Relaxed structures from a DFT study of these cases:
- rutile TiO2 with 1 Al for Ti and 1 P for Ti in 16 formula units; lowest arrangement found, stress-free
- anatase TiO2 with 1 Al for Ti and 1 P for Ti in 16 formula units; lowest arrangement found, stress-free
- α-PbO2-type TiO2 with 1 Al for Ti and 1 P for Ti in 16 formula units; lowest arrangement found, stress-free
- brookite TiO2 with 1 Al for Ti and 1 P for Ti in 16 formula units; lowest arrangement found, stress-free

They can include metastable forms, forms that only their symmetry keeps from distorting, and reference structures, such as a clean host or a free molecule. Many lattices were held, and may come from another functional. Learned potentials proposed many of the starting structures, and made any amorphous part.

A crystal, started in the rutile structure (1 Al, 32 O, 1 P and 14 Ti atoms), loosely relaxed in PBEsol with the lattice free:
48
Lattice="4.5681 4.6236 5.8242 4.658 4.5787 -5.859 -4.604 4.6148 -5.7894" pbc="T T T"
O 0.961 8.261 -10.171
Ti 0.063 9.171 -8.752
O -1.344 7.761 -8.709
O 0.921 8.256 -7.265
Ti -2.166 6.78 -7.243
Ti 2.343 6.769 -7.146
O 3.286 7.783 -5.867
O 3.317 12.319 -5.876
O -3.16 6.004 -5.796
O 1.419 5.99 -5.759
O -1.402 7.789 -5.798
Ti 0.096 9.192 -5.843
Al 4.613 9.206 -5.848
O 1.472 10.532 -5.849
Ti 0.12 4.44 -5.626
O 5.528 8.328 -4.467
O 3.759 5.457 -4.405
O 3.783 10.064 -4.413
Ti 2.426 6.899 -4.3
O 0.925 8.309 -4.33
Ti 2.392 11.421 -4.322
O -0.594 5.232 -3.914
O 6.04 5.99 -2.977
O 1.56 6.107 -2.896
O -1.418 7.805 -2.893
O 3.31 7.846 -2.888
Ti -0.003 9.18 -2.918
Ti 4.601 9.3 -2.88
O 1.437 10.587 -2.884
O 6.059 10.592 -2.912
O -1.432 3.233 -2.815
P -0.491 4.457 -2.57
O 0.701 3.878 -1.722
O 3.755 5.493 -1.456
Ti 2.338 6.866 -1.487
Ti 6.853 6.953 -1.491
O 5.537 8.303 -1.451
O -1.016 5.424 -1.447
O 0.926 8.329 -1.43
O 3.738 10.115 -1.421
O 1.371 5.98 0
Ti -0.014 9.141 0.008
O 3.2 7.837 0.103
O 5.69 8.123 1.246
Ti 2.124 2.478 1.439
Ti 2.247 6.801 1.402
O 3.705 5.508 1.459
O 3.671 5.485 4.382

A crystal, started in the rutile structure (1 Al, 32 O, 1 P and 14 Ti atoms), loosely relaxed in PBEsol with the lattice free:
48
Lattice="4.6299 4.6772 5.8804 4.5988 4.6147 -5.8078 -4.6158 4.6005 -5.8319" pbc="T T T"
O 0.86 8.349 -10.186
O -1.423 7.805 -8.748
Ti 0.049 9.223 -8.65
Ti -2.19 6.843 -7.282
Ti 2.298 6.897 -7.329
O 0.874 8.351 -7.237
O 1.37 5.821 -5.758
O 2.888 7.559 -5.438
P 2.321 6.347 -4.632
O 0.837 3.691 -4.363
O 3.575 5.443 -4.403
O -0.931 5.504 -4.384
O 0.743 8.472 -4.354
Ti -2.225 6.875 -4.35
O 5.5 8.413 -4.343
O 3.713 10.187 -4.345
O 1.551 6.234 -3.274
O -1.444 3.235 -2.889
Ti -0.095 4.564 -2.87
O 5.95 6.049 -2.892
Ti 4.622 9.308 -2.935
O 6.016 10.751 -2.797
O 3.311 8.007 -2.728
Ti 2.436 7.06 -1.578
O 0.872 3.779 -1.453
O -0.896 5.536 -1.458
O 3.63 5.555 -1.506
O 0.868 8.342 -1.468
Ti 6.812 7.108 -1.398
O 5.516 8.41 -1.365
O 3.753 10.234 -1.332
O 1.374 1.401 0.01
O 3.163 3.259 0.018
Ti 0.136 4.808 0.016
O 1.404 6.129 0.015
O 5.969 6.084 0.038
O 3.207 7.912 0.017
O 7.812 7.869 0.047
Ti 0.117 9.249 -0.047
Ti 4.59 4.692 0.077
Al 4.566 9.24 0.064
Ti 2.31 7.039 1.404
O 3.633 5.648 1.497
Ti 6.848 7.065 1.507
O 3.174 3.259 2.927
Ti 4.622 4.716 2.889
O 6.008 6.074 2.983
O 3.699 5.626 4.46

A crystal, started in the rutile structure (1 Al, 32 O, 1 P and 14 Ti atoms), relaxed in PBEsol with the lattice free:
48
Lattice="4.5796 4.6502 5.8532 4.6129 4.5829 -5.8269 -4.6237 4.6269 -5.8011" pbc="T T T"
O 0.927 8.281 -10.181
O -1.423 7.805 -8.772
Ti 0.007 9.172 -8.748
O 1.427 10.568 -8.706
O 0.925 8.3 -7.265
Ti 2.484 6.932 -7.215
Ti 2.498 11.285 -7.242
O -3.138 5.908 -5.876
O 1.423 5.911 -5.876
Ti 0.044 4.609 -5.772
O -1.359 7.762 -5.834
O 3.188 7.805 -5.767
Ti -0.009 9.123 -5.845
O 1.417 10.605 -5.789
O 3.186 12.37 -5.789
O 0.877 3.653 -4.361
O -0.872 5.421 -4.393
O 3.735 5.457 -4.401
Ti -2.255 6.844 -4.304
Ti 2.295 6.804 -4.289
O 0.873 8.286 -4.339
O 3.915 9.872 -3.955
O -1.368 3.177 -2.914
Al -0.019 4.548 -2.884
O 1.327 5.877 -2.91
O 3.053 7.645 -2.887
O -1.398 7.769 -2.885
Ti 0.004 9.208 -2.916
O 1.384 10.625 -2.89
O 5.937 10.696 -2.838
P 4.69 9.779 -2.608
O 5.241 8.562 -1.81
Ti 2.205 2.376 -1.459
O 0.878 3.677 -1.466
O -0.879 5.432 -1.456
O 3.695 5.445 -1.451
Ti 2.254 6.806 -1.511
O 3.741 10.315 -1.485
O 0.85 8.278 -1.433
O 3.204 7.8 -0.02
Ti 0.045 9.222 0.017
O 1.35 6 0.108
Ti 0.129 4.513 0.168
O 1.046 3.511 1.247
Ti 2.408 6.96 1.4
O 3.687 5.498 1.472
Ti 6.773 7.013 1.465
O 3.705 5.525 4.38

A crystal, started in the rutile structure (1 Al, 32 O, 1 P and 14 Ti atoms), relaxed in r2SCAN+rVV10 with the lattice free:
48
Lattice="4.5703 4.6418 5.8733 4.6044 4.5723 -5.8459 -4.6033 4.6052 -5.8191" pbc="T T T"
O 0.94 8.246 -10.214
O -1.403 7.771 -8.797
Ti 0.008 9.155 -8.761
O 1.431 10.531 -8.737
O 0.939 8.269 -7.288
Ti 2.492 11.263 -7.276
Ti 2.466 6.939 -7.241
O -3.115 5.877 -5.895
O 1.427 5.89 -5.893
O -1.339 7.726 -5.855
Ti 0.046 4.599 -5.785
O 3.19 7.786 -5.787
Ti -0.001 9.102 -5.842
O 1.424 10.571 -5.808
O 3.191 12.332 -5.807
O 0.885 3.638 -4.369
O -0.856 5.397 -4.392
O 3.732 5.438 -4.419
O 0.882 8.254 -4.354
Ti -2.246 6.818 -4.331
Ti 2.279 6.802 -4.3
O 3.924 9.84 -3.955
O -1.351 3.167 -2.923
Al -0.008 4.534 -2.89
O 1.33 5.858 -2.918
O 3.059 7.621 -2.897
O -1.384 7.745 -2.899
Ti -0.006 9.186 -2.904
O 1.394 10.586 -2.898
O 5.936 10.655 -2.845
P 4.702 9.736 -2.616
O 5.258 8.525 -1.826
Ti 2.205 2.364 -1.471
O 0.882 3.666 -1.473
O -0.874 5.419 -1.468
O 3.69 5.426 -1.457
Ti 2.246 6.802 -1.517
O 3.754 10.267 -1.499
O 0.857 8.247 -1.437
O 3.208 7.782 -0.019
Ti 0.041 9.193 0.032
O 1.353 5.982 0.106
Ti 0.132 4.504 0.165
O 1.044 3.502 1.255
Ti 2.395 6.962 1.408
O 3.682 5.481 1.471
Ti 6.766 6.989 1.472
O 3.7 5.511 4.393

A crystal, started in the rutile structure (1 Al, 32 O, 1 P and 14 Ti atoms), relaxed in LDA with the lattice free:
48
Lattice="4.537 4.6025 5.8136 4.5726 4.5378 -5.7912 -4.5621 4.5628 -5.7632" pbc="T T T"
O 0.944 8.175 -10.116
O -1.376 7.7 -8.709
Ti 0.016 9.078 -8.667
O 1.427 10.443 -8.657
Ti 2.436 6.885 -7.168
O 0.94 8.193 -7.223
Ti 2.471 11.181 -7.21
O -3.093 5.831 -5.831
O 1.43 5.839 -5.847
O -1.322 7.662 -5.798
Ti 0.002 9.033 -5.773
O 1.421 10.475 -5.756
O 3.182 12.23 -5.755
Ti 0.069 4.527 -5.731
O 3.174 7.729 -5.733
O -0.844 5.352 -4.369
O 3.705 5.398 -4.379
O 0.897 3.596 -4.324
Ti -2.223 6.754 -4.294
Ti 2.266 6.751 -4.264
O 0.886 8.181 -4.315
O 3.873 9.782 -3.944
O -1.339 3.136 -2.899
Al -0.003 4.494 -2.87
O 1.328 5.815 -2.893
O 3.052 7.576 -2.874
O -1.364 7.679 -2.873
Ti -0.003 9.105 -2.867
O 1.393 10.489 -2.868
O 5.902 10.557 -2.835
P 4.663 9.64 -2.607
O 5.23 8.436 -1.801
Ti 2.197 2.339 -1.452
O 0.88 3.636 -1.455
O -0.868 5.376 -1.457
Ti 2.234 6.755 -1.501
O 3.725 10.169 -1.481
O 3.667 5.387 -1.446
O 0.864 8.178 -1.425
O 3.197 7.715 -0.028
Ti 0.037 9.116 0.038
Ti 0.126 4.473 0.148
O 1.344 5.938 0.096
O 1.038 3.492 1.254
O 3.658 5.435 1.448
Ti 2.373 6.905 1.395
Ti 6.744 6.903 1.461
O 3.673 5.463 4.345

A crystal, started in the columbite structure (AlTi14PO32), loosely relaxed in PBEsol with the lattice free:
{"group": "C2", "cell": {"a": 8.995, "b": 10.874, "c": 9.68, "beta": 90.46}, "sites": [["Al", "2b", 0, 0.4241, 0.5], ["O", "4c", 0.1054, 0.4372, 0.8537], ["O", "4c", 0.1066, 0.5469, 0.0772], ["O", "4c", 0.1103, 0.4427, 0.3365], ["O", "4c", 0.1143, 0.059, 0.5833], ["O", "4c", 0.1149, 0.0585, 0.0845], ["O", "4c", 0.116, 0.9403, 0.3332], ["O", "4c", 0.116, 0.5573, 0.5875], ["O", "4c", 0.117, 0.3206, 0.0745], ["O", "4c", 0.1172, 0.9406, 0.8364], ["O", "4c", 0.1332, 0.3109, 0.5835], ["O", "4c", 0.1333, 0.1935, 0.3312], ["O", "4c", 0.1358, 0.8043, 0.0847], ["O", "4c", 0.1367, 0.6932, 0.3327], ["O", "4c", 0.1371, 0.1892, 0.8326], ["O", "4c", 0.1376, 0.8101, 0.588], ["O", "4c", 0.142, 0.6919, 0.837], ["P", "2a", 0, 0.4225, 0], ["Ti", "2a", 0, 0.908, 0], ["Ti", "2b", 0, 0.9103, 0.5], ["Ti", "4c", 0.0005, 0.0815, 0.2503], ["Ti", "4c", 0.0045, 0.5904, 0.7462], ["Ti", "4c", 0.2371, 0.3417, 0.2465], ["Ti", "4c", 0.2398, 0.3376, 0.7475], ["Ti", "4c", 0.2439, 0.1688, 0.4997], ["Ti", "4c", 0.25, 0.6599, 0.0039]]}

A crystal, started in the columbite structure (AlTi14PO32), loosely relaxed in PBEsol with the lattice free:
{"group": "C2", "cell": {"a": 8.993, "b": 10.873, "c": 9.687, "beta": 90.46}, "sites": [["Al", "2a", 0, 0.9202, 0], ["O", "4c", 0.105, 0.437, 0.854], ["O", "4c", 0.1066, 0.5472, 0.0763], ["O", "4c", 0.1131, 0.4448, 0.3339], ["O", "4c", 0.1142, 0.9391, 0.8389], ["O", "4c", 0.1144, 0.0565, 0.0833], ["O", "4c", 0.1148, 0.0595, 0.5845], ["O", "4c", 0.1159, 0.941, 0.3334], ["O", "4c", 0.1166, 0.3199, 0.075], ["O", "4c", 0.1171, 0.5594, 0.5888], ["O", "4c", 0.1326, 0.1933, 0.3327], ["O", "4c", 0.1332, 0.8063, 0.0815], ["O", "4c", 0.1337, 0.6934, 0.3328], ["O", "4c", 0.1359, 0.3095, 0.5863], ["O", "4c", 0.138, 0.8112, 0.5876], ["O", "4c", 0.14, 0.1894, 0.8326], ["O", "4c", 0.1432, 0.6925, 0.8355], ["P", "2a", 0, 0.4217, 0], ["Ti", "2b", 0, 0.4118, 0.5], ["Ti", "2b", 0, 0.9113, 0.5], ["Ti", "4c", 0.0013, 0.0839, 0.2493], ["Ti", "4c", 0.0032, 0.5887, 0.7469], ["Ti", "4c", 0.2452, 0.1678, 0.4998], ["Ti", "4c", 0.2464, 0.342, 0.2415], ["Ti", "4c", 0.2464, 0.8379, 0.2381], ["Ti", "4c", 0.2489, 0.6604, 0.0032]]}

A crystal, started in the columbite structure (1 Al, 32 O, 1 P and 14 Ti atoms), loosely relaxed in PBEsol with the lattice free:
48
Lattice="4.5525 5.5793 0.0296 4.4935 -5.5305 -0.011 -0.0203 -0.0365 -9.6691" pbc="T T T"
O 3.06 -3.491 -9.649
O 3.481 -0.664 -9.296
O 3.306 2.073 -9.268
O 7.942 -0.642 -9.232
Ti 2.219 -1.826 -8.527
Ti 6.745 -1.832 -8.483
Ti 4.544 -4.658 -8.436
Ti 4.508 0.96 -8.391
O 5.685 -3.449 -7.675
O 5.53 -0.662 -7.644
O 1.02 -0.634 -7.641
O 5.744 2.117 -7.643
O 3.276 -2.174 -6.918
O 3.47 0.64 -6.87
O 7.972 0.668 -6.847
O 3.309 3.398 -6.839
Ti 4.456 -1.041 -6.078
Ti 2.308 1.837 -5.954
Ti 6.708 1.767 -5.977
Ti 4.508 4.551 -5.998
O 5.723 -2.137 -5.244
O 1.005 0.643 -5.216
O 5.497 0.678 -5.184
O 5.737 3.415 -5.178
O 3.418 -0.692 -4.483
O 3.225 -3.471 -4.407
O 7.985 -0.641 -4.43
O 3.309 2.062 -4.424
Ti 4.535 -4.601 -3.671
Al 4.38 0.695 -3.699
Ti 2.259 -1.893 -3.553
Ti 6.764 -1.802 -3.608
O 5.58 -0.571 -2.881
O 5.7 -3.437 -2.822
O 0.983 -0.671 -2.807
O 6.039 2.194 -2.319
O 3.465 -1.943 -2.158
O 3.546 0.722 -2.056
O 3.29 3.419 -2.018
O 7.891 0.648 -1.921
Ti 4.548 -0.934 -1.224
P 6.811 1.49 -1.16
Ti 2.305 1.773 -1.222
Ti 4.514 4.574 -1.169
O 5.755 -2.108 -0.402
O 1.013 0.674 -0.402
O 5.707 0.658 -0.423
O 5.621 3.587 -0.214

A crystal, started in the columbite structure (1 Al, 32 O, 1 P and 14 Ti atoms), loosely relaxed in PBEsol with the lattice free:
48
Lattice="4.5124 5.5428 -0.0021 4.5149 -5.5448 0.008 -0.0065 0.0091 -9.6883" pbc="T T T"
O 3.296 -3.425 -9.183
O 3.489 -0.602 -9.248
O 8.006 -0.618 -9.202
O 3.331 2.126 -9.235
Ti 4.445 0.831 -8.467
Al 4.517 -4.656 -8.421
Ti 6.758 -1.838 -8.401
Ti 2.31 -1.857 -8.349
O 5.722 -3.44 -7.618
O 1.014 -0.616 -7.621
O 5.607 -0.611 -7.631
O 5.983 2.127 -7.201
O 3.461 -1.944 -6.939
O 3.543 0.709 -6.803
O 7.911 0.656 -6.787
O 3.284 3.419 -6.829
Ti 2.21 1.832 -6.076
Ti 4.559 -0.951 -5.979
P 6.808 1.462 -6.023
Ti 4.526 4.584 -6.032
O 5.721 0.632 -5.258
O 5.772 -2.13 -5.167
O 1.015 0.699 -5.198
O 5.605 3.593 -5.058
O 3.086 -3.412 -4.825
O 3.534 -0.648 -4.392
O 7.977 -0.618 -4.373
O 3.329 2.109 -4.386
Ti 2.277 -1.889 -3.66
Ti 6.825 -1.843 -3.579
Ti 4.649 -4.767 -3.505
Ti 4.511 0.996 -3.528
O 5.753 -3.437 -2.759
O 5.583 -0.652 -2.771
O 5.8 2.12 -2.796
O 1.087 -0.625 -2.743
O 3.336 -2.126 -2.012
O 3.518 0.676 -1.981
O 8.013 0.667 -1.975
O 3.337 3.443 -1.963
Ti 4.563 -0.976 -1.218
Ti 2.218 1.792 -1.116
Ti 6.848 1.823 -1.082
Ti 4.509 4.556 -1.073
O 5.757 -2.124 -0.357
O 1.029 0.683 -0.312
O 5.581 0.664 -0.335
O 5.766 3.409 -0.303

A crystal, started in the columbite structure (1 Al, 32 O, 1 P and 14 Ti atoms), loosely relaxed in PBEsol with the lattice free:
48
Lattice="4.5078 5.4455 -0.014 4.4877 -5.4289 -0.0095 0.0253 0.004 -9.6832" pbc="T T T"
O 3.282 -3.347 -9.316
O 3.499 -0.641 -9.297
O 8.01 -0.589 -9.293
O 3.331 2.11 -9.288
Ti 4.611 0.902 -8.591
Ti 4.497 -4.418 -8.507
Ti 2.229 -1.747 -8.47
Ti 6.869 -1.766 -8.41
O 5.581 -0.632 -7.658
O 5.767 2.078 -7.694
O 5.795 -3.333 -7.642
O 0.977 -0.69 -7.472
O 3.31 -2.122 -6.903
O 3.498 0.633 -6.889
O 8.056 0.54 -6.812
O 3.483 3.503 -6.79
Ti 4.494 -0.943 -6.077
Ti 6.737 1.76 -6.101
P 4.542 4.605 -6.061
Ti 2.28 1.682 -6.029
O 5.726 -2.111 -5.267
O 0.973 0.496 -5.321
O 5.586 3.481 -5.345
O 5.553 0.642 -5.241
O 8.063 -0.677 -4.656
O 3.225 -3.334 -4.488
O 3.456 -0.648 -4.481
O 3.272 2.054 -4.448
Ti 2.211 -1.751 -3.667
Ti 6.78 -1.766 -3.717
Ti 4.43 -4.46 -3.567
Ti 4.552 0.956 -3.593
O 5.545 -0.643 -2.859
O 5.711 -3.328 -2.846
O 1.007 -0.599 -2.821
O 5.728 2.102 -2.825
O 3.254 -2.074 -2.051
O 7.94 0.674 -2.069
O 3.293 3.367 -2.064
O 3.465 0.644 -2.032
Ti 4.526 -0.964 -1.23
Ti 2.271 1.805 -1.203
Al 6.745 1.908 -1.241
Ti 4.485 4.518 -1.226
O 5.755 -2.053 -0.38
O 5.555 0.664 -0.449
O 5.727 3.363 -0.415
O 1.06 0.632 -0.337

A crystal, started in the columbite structure (1 Al, 32 O, 1 P and 14 Ti atoms), relaxed in PBEsol with the lattice free:
48
Lattice="4.5021 5.4377 -0.0126 4.49 -5.4277 -0.0139 0.0287 -0.0011 -9.6864" pbc="T T T"
O 3.303 -3.317 -9.295
O 7.98 -0.616 -9.332
O 3.563 -0.51 -9.224
O 3.469 1.958 -9.201
Ti 4.491 -4.47 -8.458
Ti 2.218 -1.697 -8.493
P 4.529 0.833 -8.499
Ti 6.85 -1.75 -8.416
O 5.482 -0.512 -7.757
O 5.577 1.951 -7.772
O 5.735 -3.309 -7.672
O 1.019 -0.661 -7.625
O 3.575 0.681 -7.073
O 3.24 -2.098 -6.916
O 7.966 0.628 -6.887
O 3.288 3.388 -6.838
Ti 4.495 -0.987 -6.067
Ti 2.315 1.764 -6.102
Ti 6.655 1.767 -6.133
Al 4.504 4.603 -6.058
O 5.711 -2.106 -5.26
O 1.055 0.624 -5.272
O 5.526 0.594 -5.254
O 5.691 3.347 -5.291
O 3.239 -3.377 -4.489
O 7.993 -0.66 -4.485
O 3.458 -0.639 -4.521
O 3.29 2.062 -4.463
Ti 4.526 -4.46 -3.68
Ti 2.178 -1.824 -3.732
Ti 6.817 -1.767 -3.673
Ti 4.496 0.911 -3.625
O 5.743 -3.388 -2.799
O 1.043 -0.642 -2.829
O 5.55 -0.642 -2.783
O 5.708 2.07 -2.813
O 7.957 0.651 -2.052
O 3.278 -2.103 -2.017
O 3.485 0.6 -2.026
O 3.315 3.331 -2.027
Ti 4.508 4.529 -1.253
Ti 4.511 -1.01 -1.236
Ti 2.295 1.763 -1.156
Ti 6.733 1.769 -1.195
O 5.783 -2.096 -0.386
O 1.054 0.634 -0.356
O 5.74 3.387 -0.423
O 5.444 0.698 -0.227

A crystal, started in the columbite structure (1 Al, 32 O, 1 P and 14 Ti atoms), loosely relaxed in r2SCAN+rVV10 with the lattice free:
48
Lattice="4.4967 5.4368 -0.0133 4.4858 -5.4278 -0.0146 0.0301 -0.0012 -9.6901" pbc="T T T"
O 3.305 -3.313 -9.301
O 7.971 -0.612 -9.338
O 3.558 -0.509 -9.227
O 3.472 1.957 -9.203
Ti 4.488 -4.468 -8.457
Ti 2.214 -1.694 -8.494
P 4.525 0.841 -8.505
Ti 6.846 -1.747 -8.418
O 5.481 -0.512 -7.76
O 5.567 1.948 -7.779
O 5.729 -3.306 -7.672
O 1.02 -0.657 -7.621
O 3.573 0.677 -7.082
O 3.239 -2.104 -6.922
O 7.956 0.62 -6.89
O 3.292 3.389 -6.84
Ti 4.493 -0.989 -6.075
Ti 2.316 1.761 -6.103
Ti 6.649 1.762 -6.135
Al 4.5 4.599 -6.06
O 5.703 -2.111 -5.261
O 1.055 0.617 -5.277
O 5.524 0.588 -5.254
O 5.678 3.345 -5.295
O 3.24 -3.371 -4.495
O 7.985 -0.657 -4.495
O 3.452 -0.636 -4.528
O 3.29 2.063 -4.466
Ti 4.522 -4.46 -3.687
Ti 2.175 -1.819 -3.736
Ti 6.811 -1.763 -3.676
Ti 4.492 0.909 -3.625
O 5.733 -3.381 -2.801
O 1.046 -0.635 -2.829
O 5.548 -0.639 -2.782
O 5.699 2.074 -2.814
O 7.945 0.647 -2.056
O 3.278 -2.106 -2.021
O 3.477 0.595 -2.028
O 3.316 3.326 -2.03
Ti 4.503 4.527 -1.255
Ti 4.506 -1.012 -1.231
Ti 2.289 1.759 -1.161
Ti 6.726 1.769 -1.196
O 5.776 -2.101 -0.383
O 1.057 0.63 -0.352
O 5.731 3.385 -0.422
O 5.437 0.693 -0.223

A crystal, started in the columbite structure (1 Al, 32 O, 1 P and 14 Ti atoms), loosely relaxed in LDA with the lattice free:
48
Lattice="4.4654 5.3842 -0.0119 4.4563 -5.3767 -0.0136 0.0276 -0.0015 -9.6188" pbc="T T T"
O 7.913 -0.606 -9.268
O 3.278 -3.283 -9.234
O 3.531 -0.505 -9.156
O 3.436 1.946 -9.134
Ti 4.456 -4.432 -8.397
Ti 2.194 -1.697 -8.435
Ti 6.798 -1.747 -8.356
P 4.493 0.823 -8.438
O 5.441 -0.506 -7.706
O 5.537 1.94 -7.723
O 5.691 -3.276 -7.616
O 1.008 -0.653 -7.574
O 3.55 0.675 -7.02
O 3.216 -2.081 -6.868
O 7.903 0.617 -6.836
O 3.267 3.35 -6.785
Ti 2.3 1.746 -6.054
Ti 6.606 1.756 -6.088
Ti 4.465 -0.977 -6.027
Al 4.469 4.557 -6.015
O 5.644 3.311 -5.256
O 5.669 -2.093 -5.221
O 1.048 0.613 -5.236
O 5.484 0.581 -5.217
O 3.213 -3.344 -4.459
O 7.934 -0.654 -4.452
O 3.431 -0.632 -4.491
O 3.265 2.043 -4.428
Ti 4.491 -4.424 -3.656
Ti 2.162 -1.808 -3.701
Ti 6.76 -1.755 -3.643
Ti 4.461 0.893 -3.602
O 5.7 -3.352 -2.779
O 1.037 -0.63 -2.809
O 5.508 -0.635 -2.759
O 5.662 2.051 -2.795
O 3.248 -2.086 -2.008
O 3.456 0.589 -2.009
O 7.895 0.641 -2.044
O 3.288 3.296 -2.01
Ti 4.471 -0.998 -1.222
Ti 6.676 1.749 -1.19
Ti 2.277 1.753 -1.151
Ti 4.472 4.492 -1.241
O 5.738 -2.076 -0.381
O 1.045 0.626 -0.353
O 5.69 3.346 -0.424
O 5.398 0.691 -0.229

A crystal, started in the brookite structure (1 Al, 32 O, 1 P and 14 Ti atoms), loosely relaxed in PBEsol with the lattice free:
48
Lattice="0.0056 5.4114 5.1209 -0.0078 5.3613 -5.0676 -9.079 0.0019 -0.012" pbc="T T T"
Ti -1.133 4.839 -4.357
O -8.957 6.226 -4.174
O -4.463 6.092 -3.372
Ti -5.735 4.749 -3.173
O -2.092 4.797 -2.715
O -2.49 7.497 -2.685
O -7.012 5.953 -2.373
O -6.505 3.252 -2.094
Ti -1.159 3.251 -1.768
Ti -1.19 8.615 -1.849
Ti -3.394 5.821 -1.743
O -8.993 1.895 -1.59
O -8.976 7.304 -1.618
O -4.639 4.446 -1.442
O -4.593 1.979 -0.929
O -0.134 4.616 -0.882
O -4.446 7.249 -0.912
Ti -7.905 5.905 -0.731
P -5.685 3.232 -0.633
Ti -5.684 8.581 -0.642
O -2.511 0.628 -0.193
O -2.122 3.319 -0.113
O -2.415 5.995 -0.139
O -2.073 8.725 -0.148
O -6.849 2.205 0.121
O -6.573 4.651 0.065
O -6.96 7.422 0.23
O -6.637 10.158 0.265
Ti -3.376 2.113 0.706
Al -1.197 4.83 0.7
Ti -3.3 7.544 0.716
O -4.781 3.438 0.812
O -9.025 6.211 0.971
O -4.625 8.865 0.973
O -0.092 3.561 1.595
O -4.451 6.195 1.603
O -0.045 8.947 1.678
Ti -7.892 2.265 1.804
Ti -8.012 7.437 1.829
Ti -5.708 4.875 1.861
O -2.092 4.852 2.361
O -2.454 7.535 2.407
O -6.99 5.973 2.721
O -6.641 3.303 2.757
Ti -3.338 5.936 3.212
O -4.623 4.566 3.439
O -0.058 4.634 4.169
Ti -7.866 5.933 4.421

A crystal, started in the brookite structure (1 Al, 32 O, 1 P and 14 Ti atoms), loosely relaxed in PBEsol with the lattice free:
48
Lattice="-0.0168 5.3664 5.0736 0.0148 5.3964 -5.1055 -9.0716 0.0017 0.0283" pbc="T T T"
Ti -1.099 4.968 -4.342
O -8.946 6.37 -4.028
O -4.411 6.208 -3.507
Ti -5.703 4.908 -3.324
O -2.088 4.775 -2.718
O -2.39 7.504 -2.75
O -7.03 6.176 -2.529
O -6.664 3.381 -2.348
Al -1.183 3.275 -1.92
Ti -3.346 5.913 -1.855
Ti -1.153 8.692 -1.862
O -8.826 7.371 -1.772
O -8.995 1.931 -1.61
O -4.633 4.592 -1.604
O -0.074 4.575 -1.042
O -4.437 7.294 -0.978
O -4.491 1.878 -0.941
Ti -5.701 3.274 -0.706
Ti -7.916 5.895 -0.735
Ti -5.736 8.595 -0.743
O -2.061 3.271 -0.253
O -2.447 0.596 -0.193
O -2.419 5.968 -0.188
O -2.059 8.685 -0.226
O -6.615 4.843 0.134
O -6.607 10.229 0.116
O -6.974 7.516 0.168
O -7.086 2.177 0.423
Ti -1.123 4.766 0.62
Ti -3.317 2.21 0.689
Ti -3.329 7.576 0.68
O -8.976 6.209 0.833
O -4.622 3.518 0.923
O -4.641 8.889 0.899
O -9.005 3.433 1.589
O -4.455 6.196 1.558
O -0.129 8.895 1.566
Ti -5.714 4.891 1.835
Ti -7.944 7.588 1.822
P -7.909 2.169 1.91
O -2.017 4.768 2.317
O -2.446 7.471 2.343
O -6.768 3.213 2.648
O -6.981 6.026 2.739
Ti -3.367 5.959 3.215
O -4.661 4.563 3.416
O -0.089 4.655 4.212
Ti -7.948 6.066 4.374

A crystal, started in the brookite structure (1 Al, 32 O, 1 P and 14 Ti atoms), loosely relaxed in PBEsol with the lattice free:
48
Lattice="-0.0283 5.4914 5.0608 0.052 5.5062 -5.0765 -9.1411 -0.0199 0.0717" pbc="T T T"
Ti -1.116 4.895 -4.304
O -8.973 6.237 -4.071
O -4.633 6.138 -3.381
Ti -5.786 4.802 -3.162
O -2.085 4.871 -2.703
O -6.677 3.212 -2.205
O -7.057 5.996 -2.237
Ti -1.07 3.23 -1.873
Ti -3.515 5.946 -1.94
Ti -1.095 8.85 -1.822
O -9.081 7.352 -1.564
O -9.011 1.882 -1.478
O -4.625 4.552 -1.513
O -0.12 4.662 -0.865
O -4.465 7.378 -0.949
Ti -5.848 3.279 -0.574
Ti -7.945 6.004 -0.619
Ti -5.801 8.64 -0.614
O -4.196 1.962 -0.472
O -2.302 0.398 -0.249
O -2.479 6.091 -0.18
O -2.075 8.752 -0.205
O -2.211 3.403 -0.125
O -6.719 10.255 0.223
O -6.963 2.014 0.289
O -6.666 4.764 0.268
O -7.045 7.542 0.294
P -3.362 2.71 0.666
Ti -1.168 5.081 0.707
Ti -3.367 7.648 0.697
O -4.677 8.96 0.972
O -4.515 3.674 1.053
O -9.055 6.314 1.071
O -0.105 3.516 1.573
O -0.077 8.986 1.637
O -4.517 6.344 1.689
O -2.697 2.135 1.948
Ti -8.008 2.179 1.93
Ti -5.728 5.032 2.025
Al -7.964 7.581 1.962
O -2.143 4.826 2.36
O -2.469 7.59 2.409
O -6.694 3.284 2.774
O -7.063 6.084 2.779
Ti -3.325 5.991 3.334
O -4.708 4.711 3.584
O -0.077 4.575 4.103
Ti -7.98 5.964 4.483

A crystal, started in the brookite structure (1 Al, 32 O, 1 P and 14 Ti atoms), loosely relaxed in PBEsol with the lattice free:
48
Lattice="-0.0361 5.4402 5.0928 0.0237 5.4731 -5.1277 -9.1713 0.0105 0.0535" pbc="T T T"
Ti -1.141 4.945 -4.45
O -9.067 6.307 -4.143
O -4.434 6.234 -3.713
P -5.172 4.877 -3.582
O -2.495 7.577 -2.809
O -2.132 4.855 -2.748
O -6.798 3.146 -2.253
O -7.078 6.205 -2.29
O -4.891 4.717 -2.028
Ti -3.29 6.119 -1.955
Al -1.188 3.37 -1.945
Ti -1.123 8.779 -1.896
O 0.005 1.932 -1.638
O -9.12 7.4 -1.584
O -4.443 2.021 -1.013
O -0.091 4.626 -1.013
O -4.505 7.384 -0.981
Ti -5.752 8.686 -0.755
Ti -5.857 3.284 -0.731
Ti -8.005 5.973 -0.745
O -2.093 3.361 -0.301
O -2.48 6.047 -0.263
O -2.096 8.779 -0.252
O -2.436 0.612 -0.233
O -7.041 2.108 0.215
O -6.673 4.864 0.159
O -7.055 7.636 0.172
Ti -3.369 2.351 0.53
O -6.453 10.262 0.594
Ti -1.084 4.84 0.681
Ti -3.241 7.549 0.679
O -4.655 3.601 0.915
O -9.095 6.26 0.94
O -4.47 9.081 0.887
O -0.086 3.541 1.596
O -4.502 6.301 1.579
O -0.157 9.002 1.585
Ti -8.04 7.707 1.777
Ti -7.943 2.09 1.94
Ti -5.789 4.973 1.863
O -2.145 4.837 2.308
O -2.424 7.578 2.304
O -7.129 6.007 2.749
O -6.688 3.366 2.758
Ti -3.39 5.988 3.216
O -4.716 4.7 3.518
O -0.087 4.629 4.168
Ti -8.167 6.217 4.32
